Relaxed structures from a DFT study of AlMe2Cl adsorbed on β-Si3N4(0001) with 6.0 F and 6.0 NH per nm²

They can include metastable forms and reference structures, such as a clean host or a free molecule. Learned potentials proposed many of the starting structures, and made any amorphous part.

A slab (AlC2ClF9H33N60Si45), relaxed in r2SCAN+rVV10 with the first 60 atoms held:
151
Lattice="13.1581 0 0 -6.5791 11.3953 0 0 0 29" pbc="T T F"
H 10.907 0.976 5
H 6.859 1.361 5
H 1.971 1.461 5
H 4.328 4.775 5
H 0.28 5.159 5
H 8.55 5.26 5
H -2.251 8.573 5
H 6.859 8.957 5
H 1.971 9.058 5
H 4.546 1.866 5.36
H -0.657 2.727 5.36
H 9.268 3.005 5.359
H -2.033 5.664 5.36
H 5.922 6.525 5.36
H 2.689 6.803 5.359
H 4.546 9.463 5.36
H -0.657 10.323 5.36
H -3.89 10.602 5.359
N 8.772 0 6.197
Si 10.487 0.212 6.197
Si 7.731 1.379 6.197
Si 1.52 2.207 6.197
N -0.203 2.392 6.197
N 4.609 2.426 6.197
N 8.752 2.779 6.197
N 2.193 3.798 6.197
Si 3.908 4.011 6.197
Si 1.152 5.177 6.197
Si 8.099 6.006 6.197
N -1.97 6.225 6.197
N 6.376 6.191 6.197
N 2.173 6.577 6.197
N -4.386 7.597 6.197
Si -2.672 7.809 6.197
Si 7.731 8.975 6.197
Si 1.52 9.804 6.197
N -0.203 9.989 6.197
N 4.609 10.023 6.197
N -4.406 10.375 6.197
N 4.386 0 7.649
N 10.985 1.02 7.649
N 1.97 1.372 7.649
N 6.782 1.406 7.649
Si 5.059 1.591 7.649
Si -1.152 2.42 7.649
Si 9.251 3.586 7.649
N -2.193 3.799 7.649
N 4.406 4.818 7.649
N 0.203 5.205 7.649
N 8.549 5.171 7.649
Si -1.52 5.389 7.649
Si 5.427 6.218 7.649
Si 2.672 7.384 7.649
N 4.386 7.597 7.649
N -2.173 8.617 7.649
N 1.97 8.969 7.649
N 6.782 9.003 7.649
Si 5.059 9.188 7.649
Si -1.152 10.017 7.649
Si -3.908 11.183 7.649
N 8.77 -0.001 9.103
Si 10.486 0.201 9.092
Si 7.737 1.386 9.094
Si 1.51 2.209 9.094
N -0.218 2.386 9.102
N 4.622 2.416 9.104
N 8.753 2.795 9.102
N 2.194 3.797 9.102
Si 3.911 3.999 9.094
Si 1.163 5.183 9.091
Si 8.086 6.01 9.093
N -1.958 6.215 9.102
N 6.359 6.187 9.106
N 2.177 6.593 9.105
N -4.385 7.598 9.108
Si -2.669 7.799 9.086
Si 7.738 8.986 9.094
Si 1.507 9.807 9.094
N -0.221 9.98 9.104
N 4.62 10.011 9.105
N -4.4 10.39 9.106
N 10.948 1.025 10.534
N 1.989 1.396 10.539
N 6.794 1.38 10.539
N 4.372 4.821 10.54
N 0.217 5.17 10.533
N 8.571 5.2 10.538
N -2.198 8.62 10.54
N 1.977 8.993 10.542
N 6.796 8.973 10.54
Si 5.076 1.592 10.575
Si -1.165 2.402 10.566
Si 9.245 3.604 10.565
Si -1.496 5.373 10.556
Si 5.41 6.203 10.573
Si 2.659 7.403 10.575
Si 5.076 9.186 10.573
Si -1.158 10.013 10.574
Si -3.912 11.201 10.575
N 4.387 0.001 10.661
N 10.964 3.795 10.655
N 4.382 7.598 10.673
N -0.15 2.363 11.939
N 8.701 2.751 11.941
N 6.431 6.154 11.949
N -1.975 6.273 11.935
N 2.103 6.543 11.948
Si -2.711 7.782 11.934
N 4.608 10.097 11.946
Si 10.461 0.23 11.982
Si 7.732 1.365 11.983
Si 1.535 2.219 11.984
N 4.6 2.487 11.953
Si 3.884 4.02 11.988
Si 1.147 5.148 11.983
Si 8.113 6.01 11.985
Si 7.729 8.96 11.987
Si 1.536 9.824 11.986
N -0.153 9.977 11.961
N -4.446 10.335 11.955
N 8.769 0.006 12.132
N 2.189 3.798 12.132
N 8.769 7.595 12.139
H 4.59 1.941 12.809
H -0.62 2.568 12.812
H 9.135 3.036 12.81
H -1.971 5.742 12.797
H 5.963 6.383 12.817
H 2.533 6.833 12.818
H 4.622 9.571 12.811
H -0.584 10.418 12.774
H -4.02 10.654 12.823
F 0.179 5.131 13.249
F 2.056 8.999 13.247
F 10.925 1.075 13.251
F 1.999 1.401 13.262
F 6.79 1.366 13.259
F 4.342 4.872 13.253
F 8.623 5.201 13.259
F -2.183 8.569 13.274
F 6.764 8.928 13.252
Cl -2.194 11.206 14.66
H 0.361 8.827 15.178
Al -2.193 9.098 15.176
H -4.763 8.908 15.285
H -4.011 7.33 15.503
H -0.425 7.307 15.592
C -3.913 8.395 15.741
C -0.474 8.392 15.732
H -4.036 8.484 16.825
H -0.286 8.581 16.793

A slab (AlC2ClF9H33N60Si45), relaxed in r2SCAN+rVV10 with the first 60 atoms held:
151
Lattice="13.1581 0 0 -6.5791 11.3953 0 0 0 29" pbc="T T F"
H 10.907 0.976 5
H 6.859 1.361 5
H 1.971 1.461 5
H 4.328 4.775 5
H 0.28 5.159 5
H 8.55 5.26 5
H -2.251 8.573 5
H 6.859 8.957 5
H 1.971 9.058 5
H 4.546 1.866 5.36
H -0.657 2.727 5.36
H 9.268 3.005 5.359
H -2.033 5.664 5.36
H 5.922 6.525 5.36
H 2.689 6.803 5.359
H 4.546 9.463 5.36
H -0.657 10.323 5.36
H -3.89 10.602 5.359
N 8.772 0 6.197
Si 10.487 0.212 6.197
Si 7.731 1.379 6.197
Si 1.52 2.207 6.197
N -0.203 2.392 6.197
N 4.609 2.426 6.197
N 8.752 2.779 6.197
N 2.193 3.798 6.197
Si 3.908 4.011 6.197
Si 1.152 5.177 6.197
Si 8.099 6.006 6.197
N -1.97 6.225 6.197
N 6.376 6.191 6.197
N 2.173 6.577 6.197
N -4.386 7.597 6.197
Si -2.672 7.809 6.197
Si 7.731 8.975 6.197
Si 1.52 9.804 6.197
N -0.203 9.989 6.197
N 4.609 10.023 6.197
N -4.406 10.375 6.197
N 4.386 0 7.649
N 10.985 1.02 7.649
N 1.97 1.372 7.649
N 6.782 1.406 7.649
Si 5.059 1.591 7.649
Si -1.152 2.42 7.649
Si 9.251 3.586 7.649
N -2.193 3.799 7.649
N 4.406 4.818 7.649
N 0.203 5.205 7.649
N 8.549 5.171 7.649
Si -1.52 5.389 7.649
Si 5.427 6.218 7.649
Si 2.672 7.384 7.649
N 4.386 7.597 7.649
N -2.173 8.617 7.649
N 1.97 8.969 7.649
N 6.782 9.003 7.649
Si 5.059 9.188 7.649
Si -1.152 10.017 7.649
Si -3.908 11.183 7.649
N 8.77 0.001 9.108
Si 10.489 0.2 9.093
Si 7.739 1.386 9.086
Si 1.51 2.209 9.094
N -0.218 2.385 9.102
N 4.626 2.415 9.104
N 8.754 2.794 9.102
N 2.195 3.797 9.103
Si 3.912 3.999 9.094
Si 1.162 5.183 9.092
Si 8.087 6.013 9.091
N -1.957 6.215 9.102
N 6.359 6.185 9.105
N 2.178 6.592 9.105
N -4.385 7.599 9.102
Si -2.668 7.8 9.094
Si 7.739 8.984 9.094
Si 1.507 9.806 9.094
N -0.219 9.987 9.107
N 4.62 10.01 9.107
N -4.403 10.392 9.104
N 10.949 1.024 10.538
N 1.987 1.395 10.539
N 6.792 1.384 10.54
N 4.381 4.812 10.543
N 0.217 5.17 10.534
N 8.572 5.199 10.533
N -2.204 8.621 10.54
N 1.99 8.996 10.54
N 6.798 8.973 10.54
Si 5.066 1.588 10.575
Si -1.165 2.406 10.565
Si 9.253 3.615 10.556
Si -1.497 5.387 10.565
Si 5.418 6.199 10.575
Si 2.665 7.4 10.573
Si 5.081 9.181 10.573
Si -1.165 10.003 10.575
Si -3.916 11.197 10.575
N 4.384 0 10.661
N -2.19 3.799 10.655
N 4.387 7.593 10.673
Si 7.775 1.357 11.934
N -0.154 2.361 11.941
N 8.714 2.75 11.935
N 6.44 6.147 11.948
N -1.971 6.285 11.939
N 2.11 6.539 11.946
N 4.613 10.09 11.949
Si 10.476 0.223 11.985
Si 1.53 2.215 11.984
N 4.595 2.476 11.962
Si 3.882 4.015 11.986
Si 1.149 5.146 11.982
Si 8.127 6.016 11.984
Si -2.689 7.817 11.985
Si 7.736 8.95 11.988
Si 1.534 9.81 11.986
N -0.148 9.973 11.955
N -4.454 10.337 11.953
N 2.189 3.793 12.132
N -4.383 7.594 12.132
N 2.196 11.393 12.139
H 4.431 1.883 12.775
H -0.619 2.594 12.81
H 9.172 3.019 12.796
H -1.915 5.775 12.812
H 5.974 6.378 12.817
H 2.557 6.815 12.811
H 4.651 9.57 12.818
H -0.638 10.181 12.824
H -3.975 10.601 12.809
F 4.337 4.877 13.248
F 8.625 5.186 13.25
F 10.922 1.069 13.26
F 1.999 1.398 13.26
F 6.833 1.422 13.277
F 0.186 5.125 13.251
F -2.213 8.628 13.262
F 6.768 8.921 13.253
F 2.046 8.99 13.251
Cl 4.545 0.101 14.652
Al 6.381 1.133 15.176
H 5.393 3.501 15.168
H 1.215 10.372 15.28
H 8.811 0.398 15.503
C 6.152 2.972 15.749
H 7.084 3.54 15.657
C 1.252 11.363 15.736
H 5.85 3.033 16.798
H 1.229 11.211 16.82

A slab (AlC2ClF9H33N60Si45), relaxed in r2SCAN+rVV10 with the first 60 atoms held:
151
Lattice="13.1581 0 0 -6.5791 11.3953 0 0 0 29" pbc="T T F"
H 10.907 0.976 5
H 6.859 1.361 5
H 1.971 1.461 5
H 4.328 4.775 5
H 0.28 5.159 5
H 8.55 5.26 5
H -2.251 8.573 5
H 6.859 8.957 5
H 1.971 9.058 5
H 4.546 1.866 5.36
H -0.657 2.727 5.36
H 9.268 3.005 5.359
H -2.033 5.664 5.36
H 5.922 6.525 5.36
H 2.689 6.803 5.359
H 4.546 9.463 5.36
H -0.657 10.323 5.36
H -3.89 10.602 5.359
N 8.772 0 6.197
Si 10.487 0.212 6.197
Si 7.731 1.379 6.197
Si 1.52 2.207 6.197
N -0.203 2.392 6.197
N 4.609 2.426 6.197
N 8.752 2.779 6.197
N 2.193 3.798 6.197
Si 3.908 4.011 6.197
Si 1.152 5.177 6.197
Si 8.099 6.006 6.197
N -1.97 6.225 6.197
N 6.376 6.191 6.197
N 2.173 6.577 6.197
N -4.386 7.597 6.197
Si -2.672 7.809 6.197
Si 7.731 8.975 6.197
Si 1.52 9.804 6.197
N -0.203 9.989 6.197
N 4.609 10.023 6.197
N -4.406 10.375 6.197
N 4.386 0 7.649
N 10.985 1.02 7.649
N 1.97 1.372 7.649
N 6.782 1.406 7.649
Si 5.059 1.591 7.649
Si -1.152 2.42 7.649
Si 9.251 3.586 7.649
N -2.193 3.799 7.649
N 4.406 4.818 7.649
N 0.203 5.205 7.649
N 8.549 5.171 7.649
Si -1.52 5.389 7.649
Si 5.427 6.218 7.649
Si 2.672 7.384 7.649
N 4.386 7.597 7.649
N -2.173 8.617 7.649
N 1.97 8.969 7.649
N 6.782 9.003 7.649
Si 5.059 9.188 7.649
Si -1.152 10.017 7.649
Si -3.908 11.183 7.649
N 8.771 0.001 9.109
Si 10.49 0.2 9.093
Si 7.739 1.386 9.086
Si 1.51 2.209 9.094
N -0.218 2.384 9.102
N 4.625 2.415 9.104
N 8.754 2.794 9.102
N 2.195 3.797 9.103
Si 3.912 3.999 9.094
Si 1.162 5.183 9.092
Si 8.088 6.013 9.091
N -1.957 6.215 9.102
N 6.359 6.185 9.105
N 2.178 6.593 9.105
N -4.385 7.599 9.102
Si -2.668 7.8 9.094
Si 7.739 8.984 9.094
Si 1.507 9.806 9.094
N -0.219 9.987 9.107
N 4.62 10.01 9.107
N -4.403 10.392 9.104
N 10.949 1.024 10.538
N 1.987 1.395 10.539
N 6.792 1.385 10.539
N 4.381 4.812 10.542
N 0.217 5.17 10.535
N 8.572 5.199 10.533
N -2.204 8.621 10.54
N 1.99 8.996 10.541
N 6.797 8.973 10.54
Si 5.065 1.588 10.574
Si -1.164 2.405 10.566
Si 9.253 3.615 10.556
Si -1.497 5.387 10.566
Si 5.418 6.199 10.575
Si 2.665 7.4 10.573
Si 5.081 9.181 10.573
Si -1.165 10.004 10.575
Si -3.917 11.197 10.575
N 4.384 0.001 10.661
N -2.19 3.799 10.655
N 4.387 7.593 10.673
Si 7.774 1.358 11.933
N -0.153 2.361 11.942
N 8.714 2.751 11.934
N 6.44 6.147 11.948
N -1.971 6.285 11.939
N 2.109 6.54 11.946
N 4.613 10.09 11.949
Si 10.476 0.223 11.985
Si 1.532 2.216 11.984
N 4.595 2.476 11.962
Si 3.883 4.016 11.986
Si 1.149 5.146 11.982
Si 8.127 6.016 11.983
Si -2.689 7.817 11.984
Si 7.735 8.95 11.988
Si 1.533 9.811 11.987
N -0.149 9.974 11.955
N -4.455 10.338 11.953
N 2.19 3.793 12.132
N -4.383 7.594 12.132
N 2.195 11.394 12.14
H 4.428 1.883 12.774
H -0.618 2.594 12.811
H 9.177 3.015 12.795
H -1.912 5.776 12.812
H 5.974 6.376 12.818
H 2.558 6.815 12.811
H 4.649 9.57 12.818
H -0.637 10.185 12.824
H -3.977 10.603 12.81
F 4.337 4.88 13.246
F 10.922 1.069 13.259
F 2.005 1.399 13.259
F 6.83 1.427 13.273
F 0.186 5.125 13.251
F 8.624 5.187 13.251
F -2.213 8.626 13.262
F 6.768 8.921 13.253
F 2.042 8.992 13.254
Cl 4.57 0.07 14.657
Al 6.361 1.182 15.172
H 5.123 3.432 15.3
H 6.864 3.68 15.343
H 1.3 10.499 15.288
H 8.814 0.57 15.57
C 6.058 3.027 15.694
C 7.851 0.086 15.766
H 6.021 3.135 16.782
H 1.225 11.305 16.845

A slab (AlC2ClF9H33N60Si45), relaxed in r2SCAN+rVV10 with the first 60 atoms held:
151
Lattice="13.1581 0 0 -6.5791 11.3953 0 0 0 29" pbc="T T F"
H 10.907 0.976 5
H 6.859 1.361 5
H 1.971 1.461 5
H 4.328 4.775 5
H 0.28 5.159 5
H 8.55 5.26 5
H -2.251 8.573 5
H 6.859 8.957 5
H 1.971 9.058 5
H 4.546 1.866 5.36
H -0.657 2.727 5.36
H 9.268 3.005 5.359
H -2.033 5.664 5.36
H 5.922 6.525 5.36
H 2.689 6.803 5.359
H 4.546 9.463 5.36
H -0.657 10.323 5.36
H -3.89 10.602 5.359
N 8.772 0 6.197
Si 10.487 0.212 6.197
Si 7.731 1.379 6.197
Si 1.52 2.207 6.197
N -0.203 2.392 6.197
N 4.609 2.426 6.197
N 8.752 2.779 6.197
N 2.193 3.798 6.197
Si 3.908 4.011 6.197
Si 1.152 5.177 6.197
Si 8.099 6.006 6.197
N -1.97 6.225 6.197
N 6.376 6.191 6.197
N 2.173 6.577 6.197
N -4.386 7.597 6.197
Si -2.672 7.809 6.197
Si 7.731 8.975 6.197
Si 1.52 9.804 6.197
N -0.203 9.989 6.197
N 4.609 10.023 6.197
N -4.406 10.375 6.197
N 4.386 0 7.649
N 10.985 1.02 7.649
N 1.97 1.372 7.649
N 6.782 1.406 7.649
Si 5.059 1.591 7.649
Si -1.152 2.42 7.649
Si 9.251 3.586 7.649
N -2.193 3.799 7.649
N 4.406 4.818 7.649
N 0.203 5.205 7.649
N 8.549 5.171 7.649
Si -1.52 5.389 7.649
Si 5.427 6.218 7.649
Si 2.672 7.384 7.649
N 4.386 7.597 7.649
N -2.173 8.617 7.649
N 1.97 8.969 7.649
N 6.782 9.003 7.649
Si 5.059 9.188 7.649
Si -1.152 10.017 7.649
Si -3.908 11.183 7.649
N 8.772 0 9.104
Si 10.488 0.202 9.093
Si 7.738 1.385 9.093
Si 1.508 2.211 9.091
N -0.219 2.387 9.104
N 4.622 2.416 9.105
N 8.756 2.793 9.104
N 2.193 3.799 9.12
Si 3.911 3.998 9.092
Si 1.161 5.186 9.091
Si 8.089 6.009 9.092
N -1.953 6.215 9.104
N 6.359 6.181 9.105
N 2.175 6.593 9.104
N -4.386 7.597 9.103
Si -2.669 7.8 9.093
Si 7.738 8.983 9.093
Si 1.509 9.808 9.093
N -0.218 9.985 9.104
N 4.62 10.012 9.104
N -4.405 10.394 9.104
N 10.952 1.028 10.537
N 2 1.407 10.534
N 6.793 1.373 10.537
N 4.359 4.828 10.535
N 0.218 5.162 10.536
N 8.577 5.196 10.533
N -2.207 8.627 10.534
N 1.992 8.994 10.537
N 6.791 8.967 10.534
Si 5.077 1.591 10.575
Si -1.163 2.406 10.57
Si 9.244 3.601 10.571
Si -1.504 5.386 10.57
Si 5.415 6.205 10.572
Si 2.664 7.402 10.571
Si 5.076 9.186 10.572
Si -1.161 10.005 10.572
Si -3.912 11.199 10.571
N 4.387 0.002 10.672
N -2.192 3.798 10.671
N 4.384 7.596 10.673
N -0.138 2.362 11.943
N 4.607 2.502 11.947
N 8.688 2.743 11.945
N 6.444 6.155 11.939
N -1.971 6.3 11.94
N 2.109 6.538 11.945
N -0.141 9.953 11.947
N 4.612 10.097 11.946
N -4.467 10.334 11.94
Si 10.465 0.231 11.983
Si 7.726 1.351 11.984
Si 1.544 2.205 11.984
Si 3.899 4.032 11.988
Si 1.14 5.155 11.982
Si 8.13 6.016 11.978
Si -2.694 7.831 11.98
Si 7.726 8.945 11.979
Si 1.546 9.815 11.984
N 8.773 0 12.133
N -4.385 7.597 12.131
N 2.193 3.798 12.249
H 4.633 2.002 12.831
H -0.601 2.589 12.816
H 9.116 3.036 12.815
H -1.964 5.773 12.805
H 5.98 6.383 12.809
H 2.558 6.809 12.812
H 4.639 9.575 12.813
H -0.605 10.206 12.811
H -4.028 10.617 12.807
F 2.041 1.336 13.217
F 4.381 4.929 13.211
F 0.144 5.143 13.228
F 8.631 5.196 13.249
F 10.931 1.075 13.251
F 6.764 1.327 13.252
F -2.231 8.669 13.253
F 6.766 8.924 13.251
F 2.047 8.99 13.251
H 0.385 1.913 14.998
H 1.561 6.363 15.025
H -0.432 3.486 15.15
H 3.319 6.121 15.141
Al 2.12 3.837 15.192
Cl 3.892 2.661 15.399
C 0.436 2.899 15.46
C 2.348 5.749 15.469
H 0.327 2.734 16.539
H 2.297 5.928 16.55
